Relaxed surfaces of TaSc4TiMo4C10 (P2/m)

Miller indices refer to the conventional cell with roughly a = 5.4 Å, b = 3.1 Å, c = 26.2 Å, beta = 93.9°. A slab's termination, or an adsorbate's site, needn't be the most stable one. Unless it was free, the lattice is the bulk crystal's, which may come from another functional.

A (10-3) slab (60 C, 24 Mo, 24 Sc, 6 Ta and 6 Ti atoms), relaxed in r2SCAN with the first 43 atoms held:
120
Lattice="3.1147 0 0 0 29.8672 0 0 0 28.7892" pbc="T T F"
C 1.557 1.828 11.888
C 1.557 13.54 12.176
C 0 4.571 12.378
C 0 16.279 12.661
Mo 1.557 29.718 12.799
C 0 28.221 13.018
Mo 1.557 11.566 13.08
Sc 1.557 26.555 13.118
C 0 24.873 13.221
Ti 0 2.539 13.255
C 0 10.08 13.308
Sc 1.557 8.406 13.402
Ta 1.557 23.339 13.402
C 0 6.731 13.496
Ti 0 14.272 13.548
C 0 21.805 13.582
Mo 1.557 5.245 13.724
Sc 1.557 20.123 13.685
C 0 18.457 13.786
Mo 1.557 16.96 14.005
C 0 0.532 14.142
C 0 12.241 14.426
C 1.557 3.271 14.628
C 1.557 14.983 14.916
Mo 0 28.424 15.175
C 1.557 26.932 15.374
Mo 0 10.263 15.465
Sc 0 25.248 15.481
Sc 1.557 1.243 15.622
C 1.557 23.568 15.583
C 1.557 8.783 15.658
Sc 0 7.1 15.765
Ta 0 22.034 15.765
C 1.557 5.417 15.871
Sc 1.557 12.957 15.907
C 1.557 20.499 15.946
Sc 0 18.819 16.048
Mo 0 3.937 16.064
C 1.557 17.135 16.156
Mo 0 15.643 16.354
C 1.557 29.084 16.614
C 1.557 10.929 16.901
C 0 1.959 17.103
C 1.557 15.77 7.657
C 0 7.636 8
C 0 0.96 8.188
C 0 19.909 8.162
Mo 1.557 2.378 8.29
C 0 9.063 8.33
Sc 1.557 29.181 8.315
C 0 12.578 8.423
C 0 27.507 8.398
Sc 1.557 10.98 8.522
Mo 1.557 14.094 8.512
Ti 0 5.48 8.695
Ta 1.557 26.066 8.745
Ti 0 16.583 8.806
C 0 24.491 8.766
Sc 1.557 22.882 8.901
C 0 21.043 9.002
Mo 1.557 7.881 9.238
C 0 3.297 9.341
Mo 1.557 19.507 9.363
C 0 14.78 9.807
C 1.557 5.874 9.938
C 1.557 17.573 10.113
Mo 0 1.189 10.444
C 1.557 29.551 10.599
C 1.557 11.337 10.84
Mo 0 12.812 10.767
C 1.557 26.205 10.798
Sc 0 27.923 10.754
Sc 1.557 3.865 10.925
Ta 0 24.659 11.047
Sc 0 9.755 11.113
C 1.557 23.125 11.144
C 1.557 8.069 11.231
Sc 1.557 15.558 11.252
Sc 0 21.429 11.297
Mo 0 6.523 11.412
C 1.557 19.772 11.466
Mo 0 18.235 11.601
C 0 13.68 17.366
Mo 1.557 27.123 17.509
C 0 25.552 17.648
Mo 1.557 8.99 17.83
Sc 1.557 23.896 17.824
C 0 7.432 17.984
C 0 22.265 18.038
Ti 0 29.795 17.951
Sc 1.557 5.726 18.063
Ta 1.557 20.727 18.132
Ti 0 11.666 18.217
C 0 4.142 18.257
Mo 1.557 2.642 18.447
Sc 1.557 17.475 18.419
C 0 19.195 18.381
C 0 15.867 18.56
Mo 1.557 14.371 18.722
C 0 27.817 18.918
C 0 9.678 19.242
C 1.557 0.599 19.36
C 1.557 12.355 19.603
Mo 0 25.794 19.65
Mo 0 7.557 19.944
Sc 0 22.553 20.318
Sc 1.557 28.322 20.34
C 1.557 6.35 20.388
Ta 0 19.352 20.433
C 1.557 20.933 20.424
C 1.557 24.478 20.369
Mo 0 1.456 20.534
Sc 0 4.482 20.515
Sc 1.557 10.381 20.574
C 1.557 2.887 20.705
Mo 0 13.215 20.825
C 1.557 17.907 20.787
Sc 0 16.248 20.863
C 1.557 25.852 20.887
C 1.557 14.577 21.014

A (10-3) slab (60 C, 24 Mo, 24 Sc, 6 Ta and 6 Ti atoms), relaxed in r2SCAN with the first 43 atoms held:
120
Lattice="3.1147 0 0 0 29.8672 0 0 0 28.8167" pbc="T T F"
C 1.557 20.206 11.916
Mo 0 3.779 12.176
C 1.557 2.287 12.374
Sc 0 0.603 12.481
Mo 0 15.485 12.465
Sc 1.557 6.465 12.622
C 1.557 28.791 12.583
C 1.557 14.005 12.658
Sc 0 12.322 12.765
Ta 0 27.256 12.765
C 1.557 10.64 12.871
Sc 1.557 18.18 12.907
C 1.557 25.721 12.946
Sc 0 24.041 13.048
Mo 0 9.16 13.064
C 1.557 22.358 13.156
Mo 0 20.866 13.354
C 1.557 4.439 13.614
C 1.557 16.151 13.901
C 0 7.182 14.104
C 0 18.89 14.387
Mo 1.557 2.463 14.524
C 0 0.965 14.744
Mo 1.557 14.177 14.805
Sc 1.557 29.166 14.844
C 0 27.484 14.947
Ti 0 5.15 14.981
C 0 12.691 15.034
Sc 1.557 11.017 15.127
Ta 1.557 25.95 15.127
C 0 9.342 15.221
Ti 0 16.883 15.274
C 0 24.417 15.308
Mo 1.557 7.857 15.45
Sc 1.557 22.734 15.411
C 0 21.068 15.511
Mo 1.557 19.571 15.731
C 0 3.143 15.868
C 0 14.852 16.151
C 1.557 5.882 16.354
C 1.557 17.594 16.641
Mo 0 1.168 16.901
C 1.557 29.543 17.099
C 1.557 4.836 7.523
C 1.557 1.507 7.747
Sc 0 3.174 7.671
Mo 0 6.209 7.707
C 1.557 16.499 7.815
Sc 1.557 9.036 7.959
Sc 0 14.905 8.015
Mo 0 17.906 7.994
Ta 0 0.073 8.103
C 1.557 13.058 8.141
C 1.557 28.345 8.111
Sc 1.557 20.775 8.246
Sc 0 26.751 8.266
C 1.557 24.81 8.425
Mo 0 11.85 8.588
Mo 0 23.597 8.833
C 1.557 7.062 8.928
C 1.557 18.774 9.196
C 0 9.734 9.292
C 0 21.471 9.583
Mo 1.557 5.05 9.81
C 0 3.555 9.973
Sc 1.557 1.947 10.113
Mo 1.557 16.763 10.09
C 0 0.236 10.156
Ti 0 7.755 10.317
C 0 15.269 10.276
Ta 1.557 28.57 10.41
C 0 11.982 10.546
Sc 1.557 13.686 10.467
C 0 27.041 10.524
Ti 0 19.483 10.597
Mo 1.557 10.428 10.703
Sc 1.557 25.411 10.724
C 0 23.721 10.824
Mo 1.557 22.165 10.99
C 0 5.741 11.165
C 0 17.453 11.446
C 1.557 8.493 11.637
Mo 0 12.924 17.213
Sc 0 27.862 17.241
Sc 1.557 3.852 17.275
C 1.557 11.399 17.346
C 1.557 26.172 17.388
Sc 0 9.75 17.488
Ta 0 24.638 17.483
Sc 1.557 15.581 17.565
Mo 0 6.598 17.727
C 1.557 8.091 17.656
C 1.557 23.095 17.734
Sc 0 21.391 17.778
C 1.557 19.765 17.94
Mo 0 18.299 18.038
C 1.557 1.84 18.4
C 0 4.617 18.708
C 1.557 13.584 18.686
C 0 16.333 19.008
Mo 1.557 29.788 19.191
Mo 1.557 11.668 19.455
C 0 28.249 19.541
Sc 1.557 26.412 19.634
Ti 0 2.804 19.696
C 0 10.158 19.812
Ta 1.557 23.233 19.788
C 0 24.804 19.771
Sc 1.557 8.366 19.878
Mo 1.557 5.287 20.018
C 0 6.777 20.05
Ti 0 14.522 19.989
C 0 21.79 20.139
Sc 1.557 20.112 20.228
Mo 1.557 17.007 20.334
C 0 18.47 20.353
C 0 29.38 20.384
C 0 11.296 20.656
C 1.557 3.607 20.855
C 1.557 15.313 21.152

A (10-1) slab (40 C, 16 Mo, 16 Sc, 4 Ta and 4 Ti atoms), relaxed in r2SCAN with the first 40 atoms held:
80
Lattice="3.1147 0 0 0 26.3948 0 0 0 28.6064" pbc="T T F"
Mo 1.557 9.989 11.73
Sc 1.557 23.12 11.713
C 0 19.165 12.134
C 1.557 0.622 12.252
Ti 0 7.295 12.261
C 1.557 13.984 12.269
C 0 21.601 12.404
C 1.557 16.433 12.661
Mo 1.557 4.621 12.797
Sc 0 12.451 12.971
Ta 0 25.649 12.971
Mo 1.557 20.281 13.145
C 1.557 8.47 13.281
C 0 3.302 13.538
C 1.557 10.918 13.673
Ti 0 17.608 13.681
C 1.557 24.281 13.69
C 0 5.738 13.808
Sc 1.557 1.782 14.229
Mo 1.557 14.914 14.212
Mo 0 9.606 14.383
Sc 0 22.749 14.387
C 1.557 18.762 14.703
C 0 0.248 14.927
Sc 1.557 6.931 14.935
C 0 13.608 14.957
C 1.557 21.215 15.09
C 0 16.026 15.227
Mo 0 4.263 15.48
Sc 1.557 12.078 15.645
Ta 1.557 25.276 15.645
Mo 0 19.893 15.809
C 0 8.131 16.062
C 1.557 2.941 16.199
C 0 10.549 16.332
Sc 1.557 17.225 16.354
C 0 23.908 16.362
C 1.557 5.395 16.586
Sc 0 1.408 16.903
Mo 0 14.551 16.906
Mo 1.557 5.372 7.78
C 0 4.015 8.154
C 0 6.617 8.492
Sc 1.557 2.505 8.855
Mo 1.557 15.578 9.175
C 0 0.974 9.523
Sc 1.557 7.831 9.542
C 0 14.189 9.571
C 0 16.765 9.901
Mo 0 5.08 10.153
Sc 1.557 12.763 10.257
Ta 1.557 26.118 10.373
C 0 9.372 10.469
C 1.557 3.701 10.832
C 0 10.979 10.76
C 0 24.674 10.943
Sc 1.557 17.986 11.036
C 1.557 6.229 11.212
Sc 0 2.21 11.555
Mo 0 15.293 11.572
Mo 1.557 9.261 17.065
Sc 1.557 22.319 17.064
Ti 0 6.606 17.47
C 0 18.353 17.484
C 1.557 26.244 17.675
C 0 20.838 17.781
C 1.557 13.631 17.925
C 1.557 15.286 18.13
Ta 0 24.794 18.249
Sc 0 11.767 18.393
Mo 1.557 19.482 18.483
C 1.557 7.672 18.605
Ti 0 16.831 18.935
C 1.557 10.302 19.057
C 1.557 23.538 19.1
Mo 0 8.873 19.391
Sc 0 21.996 19.781
C 1.557 17.818 20.011
C 1.557 20.451 20.476
Mo 0 19.06 20.808

A (10-2) slab (40 C, 16 Mo, 16 Sc, 4 Ta and 4 Ti atoms), relaxed in r2SCAN with the first 36 atoms held:
80
Lattice="3.1147 0 0 0 27.6626 0 0 0 27.6336" pbc="T T F"
Sc 0 12.949 11.673
Ta 1.557 26.78 11.673
C 1.557 11.309 12.066
C 1.557 16.915 12.139
C 0 19.697 12.15
C 0 25.299 12.113
Sc 1.557 7.153 12.533
Mo 0 9.883 12.509
Sc 1.557 23.659 12.502
Mo 0 4.43 12.552
C 0 22.035 12.885
C 1.557 2.994 13.002
Sc 0 1.353 13.396
Mo 1.557 15.124 13.367
Ti 0 17.871 13.366
Mo 1.557 20.597 13.357
C 0 13.7 13.846
C 1.557 27.378 13.783
C 1.557 5.326 13.856
C 0 8.112 13.871
Sc 1.557 12.066 14.224
Ta 0 25.897 14.224
C 0 10.432 14.603
C 0 16.019 14.578
C 1.557 18.805 14.592
C 1.557 24.416 14.665
Mo 1.557 3.534 15.091
Ti 0 6.261 15.082
Mo 1.557 9.007 15.081
Sc 0 22.778 15.053
C 1.557 21.138 15.446
C 0 2.097 15.563
Sc 1.557 0.472 15.947
Mo 0 14.248 15.94
Sc 1.557 16.979 15.915
Mo 0 19.701 15.896
Mo 0 6.19 7.809
C 1.557 4.738 7.854
Sc 0 3.121 8.23
C 1.557 1.466 8.598
C 1.557 7.209 8.812
Ta 0 0.115 9.184
C 1.557 26.19 9.481
Sc 0 24.648 9.886
Mo 1.557 5.311 10.004
Ti 0 7.996 10.125
C 1.557 22.75 10.331
C 0 3.859 10.426
Sc 1.557 2.285 10.841
Sc 1.557 18.791 10.895
Mo 0 21.614 10.923
Mo 0 15.895 11.066
C 0 0.609 11.186
C 0 6.219 11.224
C 1.557 9.053 11.227
C 1.557 14.518 11.165
C 0 4.282 16.293
C 1.557 7.181 16.308
C 1.557 12.79 16.329
C 0 26.465 16.401
Ta 1.557 24.94 16.694
Sc 0 11.198 16.754
C 1.557 9.577 17.195
C 0 17.944 17.184
C 1.557 15.16 17.306
C 0 23.554 17.289
Sc 1.557 5.321 17.605
Mo 0 8.093 17.583
Sc 1.557 21.901 17.659
C 0 20.304 18.104
Mo 1.557 13.414 18.393
Mo 1.557 18.853 18.358
Ti 0 16.332 18.462
C 0 6.28 18.924
C 0 12.001 18.961
Sc 1.557 10.282 19.316
C 1.557 17.307 19.458
C 0 13.253 19.649
C 0 8.744 19.748
Mo 1.557 7.319 19.866

A (102) slab (60 C, 24 Mo, 24 Sc, 6 Ta and 6 Ti atoms), relaxed in r2SCAN with the first 49 atoms held:
120
Lattice="3.1147 0 0 0 28.998 0 0 0 29.7783" pbc="T T F"
C 1.557 4.858 11.887
Mo 0 23.437 11.919
C 1.557 16.556 12.239
C 0 1.91 12.317
C 1.557 28.256 12.594
C 0 13.605 12.657
Mo 1.557 6.712 12.991
C 0 25.312 13.005
C 0 8.201 13.215
Sc 0 3.969 13.322
Mo 1.557 18.405 13.344
Sc 1.557 9.819 13.494
C 0 19.893 13.574
Ta 1.557 1.168 13.672
Sc 0 15.667 13.672
C 0 11.441 13.769
Sc 1.557 21.516 13.849
Mo 1.557 12.929 14
Sc 0 27.365 14.022
C 0 23.133 14.128
C 0 6.023 14.338
Mo 1.557 24.623 14.352
C 1.557 3.079 14.749
C 0 17.73 14.686
C 0 0.426 15.026
C 1.557 14.779 15.104
Mo 0 7.898 15.424
C 1.557 26.477 15.456
C 1.557 9.452 15.72
Sc 1.557 5.139 15.754
Mo 0 19.593 15.788
Ti 0 10.979 15.933
Ta 0 2.337 16.105
C 1.557 12.522 16.132
Sc 1.557 16.836 16.105
C 1.557 21.15 16.078
Ti 0 22.692 16.277
Mo 0 14.078 16.422
C 1.557 24.219 16.49
Sc 1.557 28.533 16.456
C 1.557 7.194 16.755
Mo 0 25.773 16.786
C 1.557 18.893 17.106
C 0 4.247 17.184
C 1.557 1.595 17.461
C 0 15.941 17.524
Mo 1.557 9.048 17.858
C 0 27.649 17.872
C 0 10.538 18.083
C 0 28.551 7.524
C 0 10.809 8.137
Mo 1.557 4.568 8.332
C 0 5.997 8.314
Sc 0 1.54 8.386
C 0 9.386 8.393
Sc 1.557 7.588 8.54
C 0 22.485 8.473
Mo 1.557 16.215 8.706
C 0 17.667 8.684
C 0 21.06 8.72
Ta 1.557 27.917 8.738
Sc 0 13.04 8.809
Sc 1.557 19.257 8.885
Sc 0 24.702 9.174
C 0 3.646 9.428
Mo 1.557 10.526 9.364
Mo 1.557 22.192 9.7
C 1.557 0.717 9.79
C 0 15.299 9.752
C 0 26.953 9.989
C 1.557 12.476 10.207
Mo 0 5.615 10.542
C 1.557 24.152 10.545
C 1.557 7.146 10.815
Sc 1.557 2.809 10.86
Mo 0 17.307 10.899
Ti 0 8.571 11.221
Sc 1.557 14.478 11.246
C 1.557 18.837 11.166
Ta 0 0.013 11.281
C 1.557 10.145 11.338
Sc 1.557 26.166 11.54
Mo 0 11.74 11.595
Ti 0 20.262 11.577
C 1.557 21.839 11.682
Sc 0 6.331 18.247
Mo 1.557 20.735 18.182
Sc 1.557 12.178 18.274
C 0 22.268 18.34
Ta 1.557 3.487 18.499
Sc 0 18.012 18.56
Sc 1.557 23.872 18.62
C 0 13.741 18.651
Sc 0 0.7 18.932
Mo 1.557 15.24 18.875
C 0 25.437 18.997
Mo 1.557 26.933 19.224
C 0 8.335 19.267
C 0 20.009 19.598
C 1.557 5.552 19.797
C 0 2.781 19.99
Mo 0 10.339 20.08
C 1.557 17.201 20.063
Mo 0 21.998 20.365
C 1.557 28.846 20.375
Sc 1.557 7.81 20.628
Ti 0 13.311 20.705
C 1.557 11.586 20.913
Ta 0 4.578 21.047
Sc 1.557 19.468 20.982
Ti 0 24.99 21.036
C 1.557 14.721 21.054
Mo 0 16.195 21.089
C 1.557 23.258 21.199
C 1.557 10.154 21.31
Sc 1.557 1.951 21.399
C 1.557 26.389 21.411
Mo 0 27.859 21.442
C 1.557 21.835 21.606
C 1.557 3.938 22.26
